Relaxed structures: Co(0001) on YOF(0001) (rhombohedral oxyfluoride structure)

The metal film is strained to fit the substrate, and the learned potential PET-MAD placed it. DFT then relaxed the substrate's upper half and the film's two nearest planes, with the rest of the film rigid.

The substrate's slab alone (12 F, 12 O and 12 Y atoms), relaxed in r2SCAN+rVV10:
36
Lattice="0 6.5575 0 -5.679 -3.2788 0 0 0 30.1863" pbc="T T F"
F -3.787 -0.001 5.5
F -1.894 3.278 5.5
F -0.001 6.556 5.5
Y -1.893 1.092 6.562
Y -3.787 4.37 6.562
Y -0.001 4.371 6.562
O -3.787 2.185 7.127
O -0.001 2.185 7.127
O -1.894 5.464 7.127
O -3.786 -2.187 8.813
O -1.893 1.092 8.813
O 0 4.371 8.813
Y -1.893 -1.094 9.375
Y -3.786 2.185 9.375
Y 0 2.185 9.375
F -3.786 0 10.426
F 0 0 10.426
F -1.893 3.279 10.426
F -1.893 -1.093 11.783
F -3.786 2.186 11.783
F 0 2.186 11.783
Y -3.786 -0.001 12.832
Y 0 -0.001 12.832
Y -1.893 3.278 12.832
O -3.787 -2.186 13.394
O -1.893 1.092 13.394
O -0.001 4.371 13.394
O -3.787 -0.001 15.077
O -1.894 3.278 15.077
O -0.001 6.556 15.077
Y -3.787 -2.187 15.642
Y -1.894 1.092 15.642
Y -0.001 4.371 15.642
F -1.894 -1.094 16.704
F -3.787 2.185 16.704
F -0.001 2.185 16.704

The strained film alone (28 Co atoms), relaxed in r2SCAN+rVV10:
28
Lattice="0 6.5575 0 -5.679 -3.2788 0 0 0 30.1863" pbc="T T F"
Co -3.145 -1.373 19.043
Co -5.579 -0.904 19.043
Co -1.523 0.501 19.043
Co -3.957 0.969 19.043
Co -2.334 2.843 19.043
Co -4.768 3.311 19.043
Co -0.712 4.716 19.043
Co -1.794 -0.905 20.961
Co -4.228 -0.436 20.961
Co -0.171 0.969 20.961
Co -2.605 1.437 20.961
Co -5.039 1.906 20.962
Co -0.982 3.311 20.961
Co -3.416 3.779 20.962
Co -3.147 -1.375 23.001
Co -5.581 -0.906 23.001
Co -1.524 0.499 23.001
Co -3.958 0.967 23.001
Co -2.336 2.841 23.001
Co -4.769 3.309 23.001
Co -0.713 4.715 23.001
Co -1.795 -0.906 25.005
Co -4.229 -0.438 25.005
Co -0.172 0.967 25.005
Co -2.606 1.436 25.005
Co -5.04 1.904 25.005
Co -0.983 3.309 25.005
Co -3.417 3.778 25.005
